Relaxed surfaces of GeIn4Te4 (Pa-3)

Miller indices refer to the conventional cell with roughly a = 13.3 Å. A slab's termination, or an adsorbate's site, needn't be the most stable one. Unless it was free, the lattice is the bulk crystal's, which may come from another functional.

A (221) slab (24 Ge, 96 In and 96 Te atoms), relaxed in r2SCAN+rVV10 with the first 77 atoms held:
216
Lattice="18.7479 0 0 9.374 28.1219 0 0 0 27.4977" pbc="T T F"
In 17.198 23.469 11.49
Ge 9.374 8.746 11.608
Te 16.968 12.478 11.589
Te 11.154 21.893 11.645
Ge 18.748 25.625 11.626
In 10.924 10.902 11.744
Te 2.224 6.377 11.855
Te 10.813 4.084 11.956
Te 25.659 20.755 11.967
In 10.857 24.766 12.019
In 21.22 9.187 12.116
Ge 21.552 18.441 12.061
In 6.834 9.253 12.211
Te 12.281 0.555 12.345
Te 14.981 3.806 12.583
In 15.05 19.845 12.628
In 19.38 19.889 12.573
In 20.962 15.965 12.83
In 16.6 16.076 12.798
Te 10.057 17.788 12.807
Te 23.435 24.874 12.809
Te 14.921 27.142 12.779
In 10.363 6.67 12.942
In 14.693 6.671 12.871
Te 6.23 12.023 12.875
Te 10.234 13.398 12.891
Ge 14.061 15.303 12.948
In 4.687 5.617 13.169
Te 18.748 3.604 13.314
Te 13.378 10.59 13.28
Ge 16.865 8.119 13.383
In 6.237 1.682 13.456
In 23.502 19.538 13.498
In 9.374 20.521 13.467
Te 15.5 22.475 13.487
Te 8.453 24.572 13.504
Te 1.543 0.1 13.631
In 18.815 6.362 13.811
In 18.681 12.386 13.842
In 6.17 15.724 13.794
In 12.578 3.024 13.859
Te 17.205 18.648 14.022
Te 19.668 22.298 14.149
In 12.511 17.066 14.197
Te 12.621 24.395 14.166
In 18.748 26.349 14.186
In 23.368 27.332 14.155
Ge 20.63 10.629 14.27
Te 18.748 15.143 14.34
Te 5.37 8.158 14.373
In 14.061 13.131 14.484
Ge 4.687 3.445 14.705
In 8.385 12.078 14.712
Te 8.691 0.96 14.847
In 16.533 2.783 14.824
Te 8.514 5.35 14.762
Te 12.518 6.725 14.778
In 4.055 12.077 14.782
Te 23.435 21.995 14.844
In 2.148 2.672 14.855
Te 13.201 19.727 14.874
In 13.072 27.025 15.025
Te 22.514 14.942 15.071
In 27.49 26.981 15.08
Te 6.467 18.193 15.308
In 11.913 9.494 15.442
In 16.275 9.561 15.537
Ge 15.943 0.307 15.592
In 17.265 22.104 15.634
Te 7.935 14.664 15.697
Te 21.211 26.115 15.686
Te 16.524 12.37 15.798
In 7.824 7.846 15.909
Ge 9.374 10.001 16.045
Ge 9.374 21.245 16.027
Te 16.968 24.976 16.008
Te 20.528 6.27 16.064
Ge 18.923 23.996 6.832
Te 10.867 9.205 7.084
Te 26.203 27.819 7.069
Ge 2.823 6.049 7.302
Te 6.975 8.187 7.318
Te 20.033 19.437 7.327
Te 11.626 22.223 7.402
In 20.217 26.093 7.818
Te 10.264 0.636 8.15
In 16.273 2.309 8.098
Ge 13.595 2.432 8.061
Te 8.309 13.562 8.141
In 16.788 24.871 8.072
Te 10.035 5.264 8.202
In 10.283 11.584 8.164
Ge 19.012 15.324 8.194
Te 21.708 15.843 8.157
Te 24.129 19.442 8.238
Te 15.158 14.755 8.309
In 19.691 21.952 8.42
Te 15.503 27.391 8.355
Te 15.932 10.194 8.547
In 12.116 24.667 8.586
In 4.848 7.105 8.708
Te 5.977 12.129 8.693
Te 9.378 19.228 8.671
Ge 26.16 23.942 8.688
Te 22.859 26.002 8.827
In 2.542 3.922 8.856
In 19.775 7.072 8.962
In 9.156 7.979 9.007
In 15.447 7.658 9.112
Te 11.105 15.658 9.228
In 27.8 27.907 9.287
Te 18.851 2.59 9.418
In 15.622 17.168 9.412
In 21.668 18.482 9.359
In 13.378 21.269 9.43
In 9.225 22.026 9.387
In 24.339 22.091 9.375
In 12.571 4.368 9.644
Te 12.642 11.796 9.615
Te 17.344 5.876 9.831
Te 19.639 9.879 9.821
Te 14.681 23.762 9.766
In 19.168 13.21 9.891
In 23.533 14.428 9.872
In 13.991 0.566 9.968
In 8.326 4.173 10.029
In 17.885 27.57 9.976
Ge 11.195 26.562 10.088
In 7.1 18.445 10.252
Te 4.662 9.5 10.373
Te 18.26 16.846 10.423
In 11.381 18.195 10.385
Ge 13.937 18.927 10.427
Te 17.768 20.971 10.363
In 13.462 27.888 10.446
Te 4.331 2.543 10.484
Te 13.102 7.131 10.463
In 13.339 14.434 10.508
Te 21.707 22.177 10.504
In 8.869 14.77 10.81
Te 6.477 6.021 10.964
In 21.284 24.978 11.011
In 17.136 9.65 11.146
In 25.663 25.155 11.053
Ge 6.548 15.993 11.176
Te 8.137 1.809 11.393
Te 25.853 28.003 11.419
Te 21.512 13.407 11.651
Te 16.065 5.368 16.106
In 10.971 23.325 16.185
Te 10.938 16.452 16.4
Te 20.968 18.801 16.392
Ge 12.179 2.73 16.453
In 20.549 9.138 16.517
Te 15.199 16.362 16.542
In 25.547 21.622 16.626
In 21.181 21.656 16.627
Te 12.265 12.983 16.721
In 10.061 4.249 16.865
Te 5.59 11.191 16.962
Te 24.987 24.518 17.06
Te 0.664 1.88 17.191
In 5.383 4.399 17.156
In 14.727 19.152 17.216
In 7.373 0.608 17.306
Te 14.099 9.115 17.297
In 10.276 19.017 17.285
Te 10.392 25.901 17.26
Ge 14.243 27.76 17.285
In 11.558 0.31 17.385
In 18.384 4.543 17.513
In 18.527 18.832 17.619
Ge 23.168 15.598 17.735
Te 13.388 22.894 17.719
In 14.05 4.082 17.787
In 6.353 13.732 17.848
Te 18.04 8.941 17.867
Te 20.245 12.385 17.897
Ge 16.765 20.75 17.879
In 24.453 17.975 18.004
Te 6.061 7.045 18.192
In 20.619 15.102 18.228
In 14.731 25.306 18.159
In 15.812 0.539 18.298
In 3.307 1.511 18.264
In 22.37 24.882 18.318
Te 7.776 3.269 18.357
Te 10.524 6.677 18.369
In 9.827 11.292 18.353
In 18.688 24.75 18.392
In 12.781 15.621 18.612
Te 3.612 8.323 18.718
In 13.808 11.619 18.741
In 17.592 11.663 18.671
In 16.109 14.814 18.668
In 26.825 25.605 18.757
Te 24.053 20.65 18.863
Ge 20.648 22.945 18.966
Te 18.732 27.648 18.998
Te 12.509 19.183 19.083
Te 8.342 17.851 19.175
Te 18.508 16.509 19.334
Te 16.182 3.173 19.416
Te 3.708 3.924 19.384
Te 22.758 27.565 19.387
Te 12.835 5.865 19.632
In 4.13 11.328 19.667
Te 8.315 13.182 19.694
In 8.303 20.789 19.705
In 15.355 21.815 20.063
Te 11.672 10.536 20.232
Te 16.443 24.625 20.246
Ge 15.757 12.731 20.268
In 12.297 21.855 20.541
Te 26.745 27.613 20.476
In 10.024 4.743 20.722

A (110) slab (16 Ge, 64 In and 64 Te atoms), relaxed in r2SCAN+rVV10 with the first 90 atoms held:
144
Lattice="13.2568 0 0 0 18.7479 0 0 0 34.929" pbc="T T F"
In 3.784 4.754 11.788
Te 10.111 2.463 11.918
Te 5.664 10.057 11.857
Te 0.964 0.921 12.095
In 2.867 9.374 12.145
In 3.784 15.05 12.711
In 3.761 0.632 12.778
Ge 5.297 2.804 12.778
Ge 7.96 6.569 12.778
In 9.496 8.742 12.778
Te 12.239 12.621 12.778
In 9.473 13.072 12.844
Te 1.018 15.5 12.778
In 10.39 0 13.41
Te 12.292 8.453 13.46
Te 3.146 6.911 13.637
Te 7.593 18.065 13.698
In 9.473 4.62 13.767
Te 12.239 4.687 14.217
In 5.882 7.16 14.328
Te 2.18 11.154 14.32
In 5.976 11.521 14.261
Te 8.809 10.917 14.558
Ge 5.297 14.061 14.66
In 12.605 10.857 14.925
Te 10.111 14.921 15.001
In 0.747 17.198 14.992
Te 3.482 17.888 15.241
In 5.976 3.204 15.317
In 7.375 15.611 15.25
Ge 11.926 0 15.582
Te 2.18 3.144 15.684
Te 8.809 2.907 15.922
In 12.51 6.901 15.914
In 12.605 2.539 15.981
Te 5.611 9.374 16.025
In 2.844 9.441 16.475
Te 0.964 14.744 16.544
Te 9.775 7.15 16.605
Te 5.664 5.608 16.782
In 3.761 14.061 16.832
In 2.844 0.989 17.398
Te 5.611 1.439 17.465
In 2.867 5.319 17.465
Ge 1.331 7.491 17.465
Ge 11.926 11.256 17.465
In 10.39 13.429 17.465
Te 7.646 17.308 17.465
In 10.412 17.759 17.531
In 9.496 4.687 18.097
Te 7.593 13.14 18.147
Te 3.482 11.598 18.324
Te 12.292 4.004 18.385
In 10.412 9.307 18.454
Te 7.646 9.374 18.904
In 0.652 16.208 18.948
In 0.747 11.847 19.015
Te 4.448 15.841 19.007
Te 11.076 15.604 19.245
Ge 1.331 0 19.347
In 7.281 15.544 19.612
Te 9.775 0.86 19.688
In 5.882 3.137 19.679
In 12.51 1.55 19.937
Te 3.146 3.827 19.928
In 0.652 7.891 20.004
Ge 7.96 4.687 20.269
Te 4.448 7.831 20.371
Te 11.076 7.594 20.609
In 7.375 11.588 20.601
In 7.281 7.226 20.668
Te 1.018 14.061 20.712
Te 5.664 0.683 21.231
In 3.784 14.128 21.162
Te 10.111 11.837 21.292
In 2.867 0 21.519
Te 0.964 10.295 21.469
In 3.784 5.676 22.085
Te 12.239 3.248 22.151
In 9.473 3.698 22.218
Te 1.018 6.126 22.151
In 3.761 10.006 22.151
Ge 5.297 12.178 22.151
Ge 7.96 15.943 22.151
In 9.496 18.116 22.151
In 10.39 9.374 22.784
Te 12.292 17.827 22.834
Te 3.146 16.285 23.011
Te 7.593 8.691 23.072
In 9.473 13.994 23.141
Te 0.987 5.717 6.958
Ge 11.982 1.894 7.722
Te 7.42 7.85 7.729
In 3.076 4.57 8.229
Te 3.545 1.951 8.74
Te 7.693 3.871 8.811
In 10.575 3.801 8.926
In 9.753 8.176 8.884
In 10.342 0.461 9.299
Te 7.548 18.659 9.338
In 0.774 2.301 9.436
In 0.813 7.069 9.485
Te 4.434 6.567 9.712
Ge 1.702 9.601 9.738
In 7.234 6.296 10.168
Te 11.221 6.267 10.195
Te 9.977 10.431 10.415
Te 3.251 13.223 10.596
Ge 8.236 14.06 10.65
In 5.934 12.78 10.914
In 12.823 10.423 11.04
Te 10.84 16.949 11.034
Te 4.386 17.236 11.025
In 0.293 17.337 10.992
In 7.281 2.163 11.074
Te 1.064 4.63 11.11
In 7.213 16.494 11.289
In 6.044 2.254 23.64
Te 12.193 14.118 23.819
In 12.964 1.411 23.937
Te 8.871 1.511 23.904
Te 2.417 1.799 23.895
In 0.434 8.325 23.889
In 5.976 16.585 23.855
In 7.323 5.968 24.015
Ge 5.021 4.688 24.279
Te 10.005 5.525 24.333
Te 3.28 8.317 24.514
Te 2.036 12.481 24.734
In 6.022 12.452 24.761
Ge 11.555 9.147 25.191
Te 8.823 12.181 25.217
In 12.444 11.678 25.444
In 12.483 16.447 25.493
Te 5.709 0.089 25.591
In 2.915 18.286 25.63
In 3.503 10.572 26.045
In 2.682 14.947 26.003
Te 5.563 14.877 26.118
Te 9.712 16.797 26.189
In 10.181 14.178 26.7
Te 5.837 10.898 27.2
Ge 1.275 16.854 27.207
Te 12.27 13.031 27.971

A (310) slab (24 Ge, 96 In and 96 Te atoms), relaxed in r2SCAN+rVV10 with the first 108 atoms held:
216
Lattice="13.2568 0 0 0 41.9216 0 0 0 29.4249" pbc="T T F"
Te 12.239 22.413 11.808
In 5.882 31.16 11.808
Ge 1.331 36.046 11.774
In 2.844 38.232 11.761
Te 7.646 15.481 11.973
In 5.976 20.595 12.128
In 2.867 27.532 12.051
Te 5.664 28.272 12.098
Ge 5.297 1.254 12.204
In 7.375 8.962 12.22
In 10.412 15.854 12.234
Te 3.146 24.661 12.284
In 9.496 26.684 12.334
Te 3.146 31.667 12.339
Te 0.964 7.417 12.417
In 12.605 19.703 12.425
Te 2.18 20.377 12.43
Te 8.809 20.058 12.536
Te 4.448 13.479 12.696
Te 11.076 13.16 12.803
In 0.652 13.834 12.807
Te 12.292 26.12 12.816
Te 10.111 1.871 12.894
In 3.761 6.854 12.899
Te 10.111 8.876 12.949
In 2.844 17.683 12.999
In 5.882 24.575 13.013
Ge 7.96 32.283 13.029
Te 7.593 5.266 13.134
In 7.281 12.943 13.104
In 10.39 6.006 13.182
Te 5.611 18.056 13.26
In 7.375 2.377 13.425
Te 1.018 11.124 13.425
In 10.412 37.227 13.471
Ge 11.926 39.413 13.458
In 0.747 3.911 13.904
Ge 5.297 8.797 13.871
In 3.784 10.983 13.857
Te 7.646 37.086 13.904
In 3.761 0.283 14.147
Te 12.239 30.154 14.069
Te 0.964 1.023 14.195
In 0.652 35.267 14.224
Ge 1.331 15.927 14.3
In 12.51 23.635 14.316
In 9.473 30.526 14.33
Te 3.482 4.418 14.435
Te 3.482 39.334 14.38
In 10.39 41.356 14.43
Te 5.664 22.09 14.513
In 7.281 34.376 14.521
Te 4.448 35.05 14.526
Te 11.076 34.731 14.633
Te 2.18 28.151 14.792
Te 8.809 27.833 14.899
In 5.976 28.507 14.903
Te 7.593 40.793 14.912
Te 9.775 16.543 14.99
In 2.867 21.526 14.995
Te 9.775 23.548 15.045
Ge 11.926 5.034 15.125
In 3.784 32.356 15.095
In 0.747 39.248 15.109
Te 12.292 19.938 15.23
In 12.605 27.615 15.2
In 9.496 20.678 15.278
Te 1.018 32.729 15.356
In 12.51 17.049 15.521
Te 5.611 25.797 15.521
In 9.473 9.978 15.567
Ge 7.96 12.164 15.554
Te 12.239 9.837 16
In 5.882 18.584 16
Ge 1.331 23.469 15.967
In 2.844 25.655 15.954
Te 7.646 2.905 16.165
In 2.867 14.955 16.243
In 5.976 8.018 16.32
Te 5.664 15.695 16.291
In 10.412 3.277 16.426
Ge 5.297 30.599 16.396
In 7.375 38.307 16.412
Te 3.146 12.085 16.476
In 9.496 14.107 16.526
Te 3.146 19.09 16.531
In 12.605 7.127 16.618
Te 2.18 7.801 16.622
Te 0.964 36.762 16.609
Te 8.809 7.482 16.729
Te 4.448 0.902 16.888
Te 11.076 0.584 16.995
In 0.652 1.257 16.999
Te 12.292 13.544 17.008
Te 10.111 31.216 17.086
In 3.761 36.199 17.091
Te 10.111 38.221 17.141
In 2.844 5.107 17.191
In 5.882 11.999 17.205
Ge 7.96 19.707 17.221
In 7.281 0.366 17.297
Te 7.593 34.611 17.326
In 10.39 35.351 17.374
Te 5.611 5.48 17.452
In 7.375 31.722 17.617
Te 1.018 40.469 17.617
In 10.412 24.651 17.663
Ge 11.926 26.837 17.65
Ge 7.977 37.496 6.893
Te 12.302 35.242 7.23
Te 3.123 37.194 7.742
In 9.436 35.456 7.832
Te 6.042 40.929 7.88
Te 3.237 2.214 8.097
In 5.928 1.908 8.29
Te 9.174 32.624 8.306
Te 2.557 32.891 8.316
In 5.875 37.05 8.505
Ge 8.191 3.171 8.602
In 3.607 39.741 8.621
Te 12.189 38.897 8.69
In 6.45 32.745 8.759
In 13.118 33.179 8.771
Ge 12.002 10.116 8.931
In 9.29 38.727 8.868
Te 5.601 30.2 8.99
Te 11.997 0.697 9.13
Te 7.558 7.754 9.595
In 2.69 30.272 9.621
In 10.39 8.131 9.752
Te 3.452 9.873 9.884
Te 0.697 13.64 9.908
In 12.691 36.469 9.94
Ge 1.244 28.095 9.968
In 9.496 1.371 10.094
In 7.151 4.974 10.297
Te 10.933 5.383 10.342
Te 3.342 16.87 10.317
Te 4.261 5.633 10.368
In 3.165 12.493 10.446
In 0.655 16.597 10.451
Te 5.811 34.776 10.48
In 0.46 5.454 10.582
In 10.514 11.387 10.698
Te 2.168 40.821 10.74
In 3.707 2.871 10.796
In 0.709 9.868 10.769
Te 7.64 11.453 10.76
Ge 11.6 17.79 10.779
Te 9.724 29.084 10.789
Te 9.981 35.971 10.82
In 6.174 41.117 10.793
In 3.02 34.188 10.926
Te 8.922 40.486 11.035
In 12.46 40.568 11.011
Te 5.56 38.359 11.095
Te 0.875 2.853 11.212
Ge 7.859 24.845 11.214
In 9.68 33.08 11.182
In 12.475 29.256 11.303
Te 12.442 32.421 11.277
In 9.399 22.84 12.007
In 3.857 40.043 17.418
Te 0.815 30.461 18.148
In 0.782 33.626 18.122
Te 12.382 18.108 18.213
In 3.577 29.803 18.243
Ge 5.398 38.037 18.211
Te 7.697 24.523 18.33
In 0.797 22.314 18.414
Te 4.335 22.396 18.39
In 10.237 28.694 18.499
Ge 1.656 3.171 18.645
In 9.55 18.09 18.628
In 7.083 21.765 18.632
Te 3.276 26.911 18.605
Te 3.532 33.798 18.636
Te 5.617 9.507 18.665
In 2.743 9.574 18.727
In 12.548 11.093 18.656
Te 11.089 22.061 18.685
In 12.796 15.507 18.843
Te 7.446 28.107 18.945
In 12.602 4.363 18.974
In 10.091 8.468 18.979
Te 9.915 4.09 19.108
Te 8.995 15.328 19.057
Te 2.324 15.578 19.083
In 6.106 15.986 19.128
In 3.761 19.59 19.331
Te 12.559 7.321 19.516
Te 9.805 11.088 19.541
In 0.566 26.413 19.485
Ge 12.012 34.787 19.457
In 2.867 12.83 19.673
Te 5.699 13.207 19.83
In 10.567 32.61 19.804
Te 1.26 20.264 20.295
Te 7.656 32.682 20.435
Ge 1.254 10.845 20.494
In 3.967 24.155 20.557
Te 1.068 23.986 20.735
In 0.139 29.703 20.654
In 6.807 30.138 20.665
Ge 5.066 17.789 20.823
In 9.65 23.141 20.804
In 7.382 25.833 20.92
In 7.329 19.053 21.135
Te 10.699 29.991 21.109
Te 4.083 30.259 21.119
Te 10.019 18.746 21.328
Te 7.215 21.954 21.545
In 3.82 27.426 21.593
Te 10.134 25.688 21.682
Te 0.955 27.641 22.195
Ge 5.28 25.386 22.532
